Relaxed crystal structures

BaSr2Sb2O8 (R-3m), relaxed in r2SCAN:
{"group": "R-3m", "cell": {"a": 5.957, "c": 20.566}, "sites": [["Ba", "3a", 0, 0, 0], ["Sr", "6c", 0, 0, 0.1981], ["Sb", "6c", 0, 0, 0.4074], ["O", "6c", 0, 0, 0.3162], ["O", "18h", 0.1712, 0.8288, 0.5619]]}
